Relaxed structures from a DFT study of an O vacancy near the interface of SiO2 on Si3N4

They can include metastable forms and reference structures, such as a clean host or a free molecule. Learned potentials proposed many of the starting structures, and made any amorphous part.

A periodic cell (H11N81O74Si97, charge +1, net moment 1 μB), relaxed in HSE06:
263
Lattice="11.3 0 0 0 11.3 0 0.0291 0.0511 25.4063" pbc="T T T"
O 6.294 10.163 0.15
Si 6.834 8.631 0.257
Si 3.183 9.761 0.312
O 10.412 10.592 0.302
N 1.76 6.47 0.353
N 10.698 7.855 0.434
O 8.94 5.893 0.478
N 4.171 8.414 0.815
O 11.122 3.011 0.914
O 4.868 5.983 0.896
N 1.641 9.28 0.87
Si 1.173 2.007 0.996
Si 9.676 2.357 0.962
N 3.746 11.173 1.095
Si 5.995 4.876 1.224
N 8.287 3.154 1.339
Si 3.429 3.841 1.32
Si 5.477 10.93 1.281
Si 9.985 6.641 1.46
N 6.228 1.075 1.608
O 2.555 2.51 1.625
N 9.248 0.917 1.832
N 5.021 3.548 1.796
N 6.602 7.983 1.847
Si 10.602 11.119 1.857
N 11.167 5.519 2.03
Si 1.486 6.139 1.975
Si 7.719 1.632 2.085
N 0.635 0.902 2.157
N 2.646 4.942 2.333
Si 5.006 8.442 2.386
N 7.04 5.321 2.52
Si 1.282 9.197 2.571
Si 5.468 2.172 2.746
N 10.956 9.781 2.835
N 5.185 10.084 2.799
Si 7.98 3.944 2.877
N 9.129 7.146 2.932
Si 3.73 11.034 2.89
Si 7.373 6.973 2.998
H 10.241 9.076 2.973
N 1.446 7.551 3.078
N 7.037 2.563 3.421
Si 10.956 4.637 3.493
H 3.602 6.916 3.491
N 2.353 10.195 3.5
N 4.276 1.272 3.639
N 0.842 3.422 3.74
N 4.387 7.512 3.701
Si 0.684 1.693 3.819
N 9.464 3.856 3.761
Si 2.347 4.241 3.86
H 9.724 1.92 4.163
N 10.44 1.257 4.419
Si 9.638 6.734 4.564
N 6.809 7.421 4.608
N 2.4 5.676 4.721
N 11.142 6.006 4.661
Si 1.329 6.928 4.734
N 1.934 1.139 4.88
N 3.4 3.528 4.996
Si 3.494 1.865 5.113
N 8.407 5.569 5.116
Si 1.872 10.714 5.1
H 7.408 2.461 5.23
Si 5.223 7.226 5.176
Si 9.009 4.043 5.495
N 0.307 10.407 5.668
Si 10.27 0.304 5.78
Si 7.766 6.865 5.943
N 9.254 7.778 5.874
N 8.063 2.713 5.974
Si 3.291 4.999 5.96
N 4.853 5.672 6.012
N 1.841 7.702 6.213
N 3.056 10.144 6.227
N 8.909 10.679 6.273
H 10.803 5.056 6.419
H 5.542 10.672 6.401
N 5.043 8.286 6.564
N 4.163 1.53 6.668
N 10.14 4.341 6.69
Si 3.335 8.529 6.806
Si 9.284 9.09 6.915
Si 4.272 11.128 6.959
N 10.725 0.858 7.308
N 2.26 5.172 7.361
Si 5.774 5.274 7.431
N 6.979 6.56 7.405
Si 0.341 10.642 7.381
Si 7.458 2.491 7.566
N 6.052 3.546 7.636
Si 1.814 6.793 7.746
N 7.678 9.166 7.74
Si 7.966 10.903 7.745
N 6.78 0.872 7.903
Si 6.309 8.144 7.86
N 10.75 9.289 7.957
N 1.618 0.211 8.137
Si 4.667 2.545 8.07
N 0.569 3.16 8.271
Si 10.239 3.799 8.273
N 3.149 7.691 8.324
Si 0.519 1.496 8.418
N 8.916 2.716 8.52
Si 1.946 4.064 8.622
N 4.203 10.842 8.682
N 3.251 3.08 8.85
N 4.881 5.542 8.842
N 0.57 6.952 8.94
Si 5.65 0.367 9.223
N 8.865 11.173 9.178
Si 0.239 8.609 9.306
Si 4.286 7.018 9.438
Si 2.584 10.974 9.427
N 5.6 8.151 9.459
Si 9.398 1.461 9.599
N 10.217 4.856 9.614
H 5.249 4.982 9.602
N 5.085 1.858 9.682
N 1.692 9.552 9.861
N 11.081 1.267 9.981
N 1.712 4.835 10.153
H 9.371 4.846 10.163
Si 0.248 5.741 10.21
N 6.455 10.648 10.284
Si 3.559 2.301 10.389
N 2.405 1.002 10.655
Si 8.04 11.175 10.668
Si 5.859 9.141 10.839
N 10.917 8.686 10.897
N 8.432 1.568 10.993
N 3.865 6.497 11.025
H 8.813 7.045 11.037
Si 2.935 5.027 11.336
Si 0.654 0.856 11.384
Si 1.189 9.211 11.466
N 3.712 3.495 11.655
N 11.179 6.253 11.841
Si 9.987 7.54 11.769
O 7.044 8.726 11.901
N 4.466 9.181 11.907
N 8.712 10.729 12.203
Si 3.778 7.637 12.312
N 0.977 10.676 12.279
N 2.051 8.007 12.389
Si 9.096 1.134 12.489
N 10.779 1.558 12.623
O 2.242 5.407 12.768
O 5.684 4.755 12.871
Si 1.169 6.612 12.93
Si 7.449 9.914 12.977
N 6.108 11.045 13.021
Si 4.621 3.535 13.16
N 9.635 8.171 13.316
Si 4.619 10.247 13.309
O 5.506 2.244 13.478
H 10.193 8.997 13.503
O 3.28 11.144 13.532
O 8.101 1.588 13.705
N 4.694 7.048 13.727
Si 1.721 10.741 13.81
Si 6.549 1.13 13.931
Si 6.048 5.959 13.888
O 7.495 6.748 13.901
O 1.303 2.942 14.04
Si 0.128 1.848 14.16
O 3.698 3.701 14.511
O 0.866 6.883 14.509
Si 8.442 7.947 14.516
N 7.594 9.441 14.625
O 0.879 0.499 14.667
O 1.587 9.402 14.664
N 4.87 9.539 14.881
Si 4.564 7.905 15.224
O 10.377 2.271 15.309
Si 2.334 3.246 15.261
O 6.203 5.144 15.295
O 6.402 0.538 15.448
Si 1.59 8.005 15.447
Si 6.313 10.193 15.588
O 3.103 7.593 15.812
O 9.149 7.785 15.957
O 2.479 1.887 16.185
O 1.614 4.412 16.153
O 5.688 7.389 16.302
O 10.516 5.729 16.674
Si 6.375 5.954 16.68
Si 10.422 2.088 16.919
O 0.904 8.227 16.885
Si 0.41 4.767 17.187
Si 9.359 6.741 17.165
O 6.224 9.955 17.191
Si 1.789 0.894 17.318
O 0.184 0.958 17.311
O 7.882 6.061 17.275
O 8.976 1.682 17.443
O 2.05 10.574 17.403
O 10.936 3.428 17.642
O 5.539 5.14 17.76
Si 1.333 9.265 18.067
O 4.743 2.779 18.352
O 1.075 5.455 18.48
O 9.789 7.403 18.6
Si 5.946 10.718 18.586
O 7.027 0.586 18.735
O 2.376 1.524 18.685
Si 8.036 1.814 18.729
O 7.292 3.239 18.658
Si 5.827 3.911 18.742
O 4.526 0.157 18.782
O 11.206 9.622 18.77
Si 3.92 1.618 19.116
O 2.339 8.537 19.139
Si 10.071 8.727 19.509
O 8.619 9.402 19.738
O 6.076 9.649 19.809
O 8.877 1.666 20.11
Si 1.005 5.192 20.079
O 5.718 4.567 20.205
O 4.059 6.688 20.241
O 1.966 3.906 20.353
Si 2.733 7.618 20.422
O 3.954 2.105 20.66
O 1.542 6.567 20.768
Si 7.372 9.574 20.767
O 10.641 8.616 21.044
Si 4.853 5.568 21.117
Si 3.066 3.265 21.346
Si 8.805 0.738 21.421
O 7.566 11.015 21.5
O 10.17 11.211 21.6
O 2.993 8.558 21.728
O 3.886 4.54 21.93
O 7.268 8.448 21.921
Si 10.834 9.831 22.118
O 5.811 6.302 22.157
O 1.089 10.223 22.352
O 2.348 2.493 22.551
O 8.612 1.778 22.673
Si 6.811 7.269 22.936
O 11.062 2.761 23.017
Si 2.208 9.226 22.959
O 8.098 6.388 23.405
Si 9.565 2.713 23.509
O 10.128 9.369 23.495
Si 1.268 3.002 23.589
O 1.388 4.645 23.742
O 1.313 8.141 23.788
O 9.014 4.096 23.987
O 3.648 6.549 24.028
O 3.191 9.887 24.075
N 6.092 7.758 24.423
Si 8.188 5.333 24.625
Si 2.501 5.509 24.577
H 9.6 1.842 24.849
O 1.433 1.938 24.815
Si 9.924 9.232 25.081
O 3.317 4.238 25.174
O 6.761 4.806 25.169
Si 4.656 7.183 25.162
Si 1.058 7.992 25.374
O 8.407 8.865 25.352

A periodic cell (H11N81O74Si97), relaxed in HSE06:
263
Lattice="11.3 0 0 0 11.3 0 0.0291 0.0511 25.4063" pbc="T T T"
O 6.308 10.147 0.133
Si 6.874 8.629 0.236
O 9.044 5.9 0.323
Si 3.226 9.722 0.303
O 10.51 10.596 0.328
N 1.8 6.481 0.352
N 10.723 7.882 0.443
Si 9.646 2.266 0.697
O 5.036 5.906 0.753
N 4.202 8.36 0.811
N 1.688 9.27 0.881
O 11.09 2.965 0.97
Si 6.173 4.785 1.041
Si 1.161 2.042 1.075
N 3.788 11.141 1.081
N 8.304 3.1 1.29
Si 3.502 3.845 1.325
Si 5.518 10.911 1.28
Si 10.019 6.616 1.399
N 6.282 1.035 1.62
O 2.572 2.557 1.677
N 5.115 3.513 1.7
N 9.279 0.883 1.825
N 6.634 7.966 1.821
Si 10.636 11.138 1.885
N 11.216 5.516 2.006
Si 1.537 6.141 1.974
Si 7.787 1.601 2.075
N 0.693 0.891 2.221
N 2.736 4.974 2.339
N 7.133 5.285 2.404
Si 5.042 8.418 2.371
Si 1.315 9.199 2.577
Si 5.531 2.161 2.713
Si 8.046 3.897 2.802
N 5.212 10.057 2.796
Si 7.402 6.922 2.94
N 9.156 7.106 2.885
H 10.283 9.062 2.935
N 10.994 9.78 2.854
Si 3.765 11.024 2.878
N 1.484 7.549 3.082
N 7.085 2.551 3.409
Si 10.99 4.62 3.455
H 3.622 6.899 3.466
N 2.394 10.189 3.511
N 4.316 1.272 3.624
N 0.888 3.426 3.738
N 9.502 3.846 3.736
N 4.411 7.487 3.683
Si 0.719 1.695 3.833
Si 2.392 4.24 3.845
H 9.742 1.881 4.102
N 10.475 1.282 4.447
Si 9.659 6.716 4.522
N 11.166 5.998 4.641
N 6.828 7.373 4.567
N 2.418 5.664 4.731
Si 1.349 6.917 4.726
N 1.971 1.14 4.903
N 3.441 3.523 4.989
Si 3.536 1.86 5.101
N 8.44 5.552 5.098
Si 1.902 10.716 5.098
H 7.423 2.46 5.197
Si 5.247 7.2 5.152
Si 9.035 4.021 5.453
N 0.334 10.409 5.668
Si 10.289 0.303 5.775
N 9.265 7.776 5.833
Si 7.788 6.844 5.909
N 8.068 2.71 5.955
Si 3.315 4.984 5.958
N 4.875 5.66 6.014
N 1.866 7.691 6.214
N 3.078 10.136 6.238
N 8.925 10.677 6.268
H 10.842 5.014 6.368
H 5.558 10.663 6.424
N 5.07 8.267 6.548
N 4.184 1.529 6.681
N 10.173 4.31 6.654
Si 3.363 8.517 6.796
Si 9.297 9.079 6.884
Si 4.285 11.126 6.969
N 10.735 0.843 7.313
N 2.293 5.162 7.371
Si 5.8 5.265 7.425
N 7.009 6.548 7.385
Si 0.358 10.631 7.375
Si 7.475 2.484 7.546
N 6.07 3.537 7.647
Si 1.843 6.785 7.742
N 7.698 9.155 7.728
Si 7.984 10.889 7.743
Si 6.333 8.127 7.843
N 6.801 0.865 7.913
N 10.761 9.275 7.941
N 1.637 0.201 8.134
Si 4.684 2.541 8.086
Si 10.261 3.791 8.24
N 0.594 3.152 8.263
N 3.178 7.684 8.325
Si 0.54 1.488 8.403
N 8.937 2.708 8.497
Si 1.965 4.058 8.628
N 4.219 10.839 8.696
N 4.916 5.536 8.845
N 3.274 3.082 8.882
N 0.593 6.943 8.935
Si 5.668 0.365 9.232
N 8.883 11.152 9.181
Si 0.242 8.596 9.291
Si 4.311 7.008 9.438
Si 2.596 10.963 9.426
N 5.632 8.137 9.458
Si 9.418 1.449 9.568
N 10.229 4.854 9.586
H 5.288 4.976 9.601
N 5.099 1.852 9.707
N 1.693 9.541 9.855
N 11.096 1.259 9.959
H 9.387 4.813 10.14
N 1.715 4.827 10.159
Si 0.254 5.736 10.198
N 6.477 10.643 10.29
Si 3.567 2.287 10.415
N 2.411 0.985 10.659
Si 8.061 11.178 10.672
Si 5.889 9.13 10.836
N 10.907 8.673 10.883
N 8.452 1.575 10.963
N 3.874 6.481 11.03
H 8.805 7.027 11.034
Si 2.932 5.013 11.347
Si 0.655 0.853 11.361
Si 1.176 9.204 11.453
N 3.652 3.46 11.719
N 11.177 6.248 11.835
Si 9.976 7.53 11.763
O 7.075 8.747 11.913
N 4.496 9.152 11.906
N 8.719 10.767 12.232
Si 3.773 7.627 12.311
N 0.951 10.669 12.261
N 2.047 8.012 12.389
Si 9.087 1.183 12.48
N 10.802 1.599 12.58
O 2.238 5.414 12.774
Si 1.161 6.615 12.928
O 5.565 4.721 12.964
Si 7.458 9.938 12.998
N 6.104 11.057 13.021
Si 4.485 3.519 13.281
N 9.607 8.152 13.315
Si 4.637 10.225 13.301
H 10.183 8.96 13.526
O 3.289 11.1 13.481
O 8.016 1.67 13.629
O 5.37 2.225 13.615
N 4.651 7.05 13.758
Si 1.73 10.742 13.769
Si 6.503 1.147 13.941
Si 5.997 5.953 13.923
O 7.444 6.744 13.885
Si 0.109 1.867 14.132
O 1.07 3.144 14.321
O 0.848 6.89 14.506
Si 8.407 7.928 14.514
O 1.011 0.605 14.581
O 3.536 3.714 14.631
N 7.579 9.437 14.647
O 1.518 9.438 14.667
N 4.865 9.546 14.892
O 10.185 1.963 15.155
Si 4.521 7.923 15.244
O 6.198 5.162 15.332
O 6.41 0.53 15.454
Si 2.198 3.303 15.491
Si 1.533 8.034 15.451
Si 6.298 10.195 15.628
O 3.051 7.648 15.833
O 9.108 7.736 15.954
O 2.4 1.881 16.294
O 5.634 7.402 16.332
O 1.529 4.367 16.578
Si 6.329 5.973 16.72
Si 10.192 1.925 16.758
O 10.532 5.838 16.918
O 0.81 8.259 16.867
O 8.709 1.489 17.154
O 6.163 9.984 17.245
O 0.072 0.977 17.303
O 7.818 6.1 17.349
Si 9.289 6.804 17.259
Si 1.675 0.898 17.416
O 10.471 3.37 17.362
Si 0.154 4.628 17.459
O 1.952 10.576 17.522
O 5.461 5.129 17.746
Si 1.195 9.244 18.107
O 4.673 2.801 18.404
Si 7.96 1.787 18.542
O 7.274 3.256 18.581
Si 5.827 10.783 18.623
O 6.808 0.726 18.74
Si 5.799 3.916 18.741
O 9.61 7.545 18.677
O 11.072 9.707 18.729
O 4.367 0.166 18.754
O 2.253 1.568 18.776
O 0.389 4.88 19.027
Si 3.824 1.642 19.154
O 2.029 8.35 19.202
Si 9.956 8.875 19.555
O 9.062 1.499 19.678
O 8.555 9.63 19.789
O 6.032 9.873 19.952
O 5.749 4.645 20.175
O 3.777 6.525 20.217
Si 2.429 7.409 20.485
Si 0.629 4.855 20.634
O 3.933 2.094 20.7
O 1.83 3.768 20.801
O 1.234 6.369 20.92
Si 7.37 9.899 20.874
Si 4.829 5.621 21.078
O 10.591 8.768 21.056
Si 9.003 1.036 21.226
O 7.687 0.085 21.505
Si 3.159 3.227 21.548
O 10.254 0.088 21.608
O 2.814 8.402 21.718
O 5.778 6.578 21.949
O 9.058 2.488 21.952
O 4.019 4.535 21.972
O 7.263 8.758 22.02
Si 10.836 9.978 22.14
Si 10.171 3.637 22.35
O 1.117 10.263 22.372
O 2.728 2.462 22.879
Si 6.803 7.431 22.856
O 0.042 2.699 22.956
Si 2.169 9.187 22.963
O 8.087 6.512 23.24
O 10.127 9.485 23.501
O 9.419 4.414 23.586
Si 1.44 2.945 23.692
O 1.462 4.628 23.749
O 1.25 8.145 23.802
O 3.676 6.555 24.008
O 3.216 9.8 24.055
Si 8.378 5.38 24.379
N 6.117 7.795 24.382
Si 2.543 5.516 24.587
H 9.569 1.863 24.719
O 1.483 1.893 24.921
O 6.978 4.758 24.978
Si 4.719 7.165 25.127
Si 9.964 9.28 25.091
O 3.352 4.246 25.186
Si 1.075 7.997 25.394
O 8.448 8.891 25.356

A periodic cell (H11N81O74Si97), relaxed in HSE06:
263
Lattice="11.3 0 0 0 11.3 0 0.0291 0.0511 25.4063" pbc="T T T"
O 6.287 10.133 0.177
H 9.91 1.135 0.299
O 9.009 5.776 0.297
Si 6.771 8.595 0.263
Si 9.708 2.578 0.383
N 1.737 6.469 0.353
N 10.648 7.814 0.413
Si 3.163 9.747 0.366
O 10.217 10.493 0.464
O 4.881 5.928 0.83
O 11.146 3.216 0.889
N 4.102 8.373 0.874
N 1.598 9.284 0.863
Si 0.987 2.038 1.01
Si 5.992 4.796 1.146
N 3.752 11.152 1.109
Si 3.367 3.751 1.315
Si 5.497 10.929 1.31
N 8.405 2.864 1.399
Si 9.947 6.564 1.395
N 6.227 1.071 1.589
O 2.452 2.443 1.584
N 4.984 3.501 1.737
N 6.556 7.913 1.835
N 11.165 5.54 2.028
Si 1.485 6.125 1.981
Si 10.352 11.072 2.028
N 0.395 0.965 2.199
Si 7.792 1.408 2.204
N 2.638 4.908 2.322
N 7.083 5.218 2.411
Si 4.991 8.428 2.415
N 8.861 0.246 2.555
Si 1.268 9.193 2.581
Si 5.497 2.154 2.709
Si 8.012 3.8 2.791
N 5.18 10.065 2.817
N 9.088 7.055 2.879
N 10.988 9.729 2.908
Si 3.733 11.036 2.897
Si 7.346 6.865 2.951
N 1.491 7.538 3.074
H 10.281 9.035 3.109
N 7.014 2.534 3.432
Si 10.941 4.62 3.459
H 3.516 7 3.527
N 2.347 10.207 3.495
N 4.265 1.276 3.628
N 9.455 3.879 3.73
N 4.364 7.503 3.724
H 9.656 1.177 3.841
Si 0.6 1.72 3.828
N 0.838 3.44 3.757
Si 2.337 4.239 3.861
N 10.399 1.365 4.541
Si 9.615 6.697 4.527
N 11.137 6.013 4.644
N 6.79 7.331 4.575
N 2.395 5.673 4.729
Si 1.318 6.921 4.722
N 1.9 1.156 4.88
N 3.39 3.524 5.003
Si 3.475 1.86 5.089
Si 1.853 10.733 5.086
H 7.395 2.444 5.2
N 8.429 5.537 5.153
Si 5.216 7.193 5.172
Si 9.022 3.981 5.44
N 0.313 10.397 5.708
Si 10.279 0.318 5.811
N 9.228 7.785 5.831
Si 7.763 6.833 5.925
N 8.032 2.705 5.967
Si 3.283 4.987 5.957
N 4.84 5.661 6.034
N 1.845 7.698 6.211
N 3.056 10.151 6.218
H 10.847 4.965 6.344
N 8.925 10.679 6.296
H 5.549 10.669 6.411
N 10.18 4.26 6.636
N 5.051 8.277 6.556
N 4.155 1.528 6.665
Si 3.339 8.533 6.783
Si 9.284 9.078 6.891
Si 4.272 11.129 6.948
N 10.728 0.844 7.356
N 2.262 5.174 7.374
Si 5.774 5.269 7.435
N 6.978 6.557 7.404
Si 0.348 10.63 7.401
Si 7.46 2.491 7.549
N 6.051 3.544 7.657
Si 1.824 6.798 7.738
Si 7.979 10.895 7.745
Si 6.316 8.142 7.842
N 7.686 9.162 7.751
N 6.792 0.865 7.915
N 10.752 9.275 7.976
Si 4.67 2.537 8.056
N 1.631 0.203 8.159
Si 10.252 3.788 8.234
N 0.585 3.151 8.293
N 3.157 7.702 8.32
Si 0.537 1.489 8.432
N 8.918 2.721 8.519
Si 1.956 4.062 8.624
N 4.217 10.839 8.684
N 3.262 3.081 8.854
N 4.887 5.546 8.855
N 0.6 6.956 8.963
Si 5.663 0.366 9.216
N 8.874 11.175 9.189
Si 0.256 8.608 9.313
Si 4.293 7.029 9.426
Si 2.609 10.972 9.431
N 5.61 8.157 9.46
Si 9.413 1.466 9.586
N 10.237 4.854 9.586
H 5.263 4.993 9.615
N 5.094 1.853 9.683
N 1.714 9.555 9.883
N 11.095 1.268 10.002
H 9.357 4.907 10.075
N 1.723 4.824 10.168
Si 0.262 5.733 10.202
N 6.464 10.66 10.306
Si 3.578 2.305 10.38
N 2.427 1.005 10.675
Si 8.052 11.187 10.668
Si 5.876 9.144 10.83
N 10.939 8.692 10.913
N 8.456 1.575 11
N 3.874 6.512 11.03
H 8.837 7.044 11.046
Si 2.951 5.037 11.333
Si 0.684 0.866 11.385
Si 1.207 9.221 11.478
N 3.75 3.512 11.647
Si 10.016 7.539 11.769
N 11.2 6.249 11.851
O 7.055 8.723 11.91
N 4.488 9.19 11.92
N 8.735 10.732 12.204
Si 3.795 7.647 12.312
N 0.995 10.686 12.302
N 2.071 8.021 12.415
Si 9.127 1.135 12.485
N 10.803 1.564 12.646
O 2.269 5.417 12.779
O 5.745 4.773 12.869
Si 1.191 6.62 12.933
Si 7.476 9.914 12.971
N 6.139 11.047 13.039
Si 4.68 3.547 13.12
N 9.67 8.18 13.318
Si 4.642 10.26 13.308
O 5.568 2.26 13.445
H 10.196 9.034 13.464
O 3.309 11.167 13.55
O 8.149 1.586 13.722
N 4.726 7.056 13.739
Si 1.747 10.766 13.82
Si 6.592 1.141 13.922
Si 6.084 5.974 13.894
O 7.536 6.756 13.934
O 1.376 2.922 13.994
Si 0.165 1.869 14.166
O 3.773 3.702 14.49
O 0.901 6.903 14.526
Si 8.49 7.962 14.524
N 7.634 9.45 14.63
O 0.904 0.518 14.698
O 1.635 9.433 14.691
N 4.899 9.556 14.887
Si 2.395 3.266 15.205
Si 4.604 7.923 15.226
O 10.472 2.378 15.344
O 6.232 5.159 15.312
O 6.432 0.565 15.446
Si 1.633 8.029 15.449
Si 6.35 10.217 15.571
O 3.144 7.612 15.838
O 1.686 4.476 16.041
O 9.229 7.786 15.956
O 2.503 1.948 16.202
O 5.748 7.424 16.302
Si 6.446 5.993 16.673
O 10.677 5.821 16.839
O 0.938 8.27 16.892
Si 10.506 2.212 16.956
Si 0.598 4.828 17.182
Si 9.43 6.79 17.205
O 6.28 9.994 17.18
O 0.198 1.015 17.34
Si 1.804 0.962 17.328
O 7.966 6.062 17.254
O 2.051 10.639 17.414
O 9.042 1.933 17.501
O 11.15 3.501 17.688
O 5.596 5.24 17.792
Si 1.276 9.358 18.045
O 4.687 2.929 18.411
O 1.516 5.443 18.381
Si 6.011 10.823 18.535
O 9.775 7.484 18.641
O 4.592 0.286 18.671
O 7.121 0.666 18.663
O 2.391 1.582 18.707
O 11.153 9.7 18.74
Si 8.092 1.922 18.79
O 7.271 3.313 18.755
Si 5.83 4.005 18.777
Si 3.938 1.685 19.122
O 2.267 8.653 19.183
Si 10.043 8.815 19.55
O 8.59 9.471 19.78
O 6.065 9.797 19.792
Si 1.953 5.432 19.894
O 8.911 1.768 20.167
O 5.663 4.692 20.226
O 3.493 6.321 20.233
O 2.116 3.968 20.452
Si 2.439 7.764 20.497
O 3.993 2.063 20.702
O 1.224 6.67 20.652
Si 7.338 9.736 20.79
O 10.663 8.72 21.058
Si 4.753 5.54 21.208
Si 8.825 0.874 21.522
Si 3.129 3.174 21.487
O 7.55 11.177 21.482
O 10.159 11.272 21.622
O 2.935 8.537 21.784
O 7.135 8.647 21.946
O 5.534 6.661 21.973
O 3.99 4.426 22.087
Si 10.812 9.912 22.185
O 1.093 10.263 22.378
O 2.287 2.429 22.587
O 8.637 1.84 22.782
O 11.006 2.897 22.875
Si 6.618 7.458 22.915
Si 2.163 9.26 23.049
O 7.876 6.564 23.33
O 8.833 4.393 23.368
O 10.118 9.436 23.546
Si 1.15 2.992 23.589
Si 9.524 2.958 23.559
O 1.385 4.642 23.688
O 1.262 8.152 23.799
O 3.586 6.519 24.02
O 3.199 9.876 24.109
Si 8.133 5.391 24.426
N 5.917 7.835 24.406
Si 2.45 5.475 24.6
O 1.264 1.91 24.801
O 6.792 4.745 25.09
Si 9.831 9.197 25.132
O 3.258 4.199 25.174
Si 4.564 7.168 25.191
O 8.324 8.695 25.23
Si 1.007 7.988 25.399
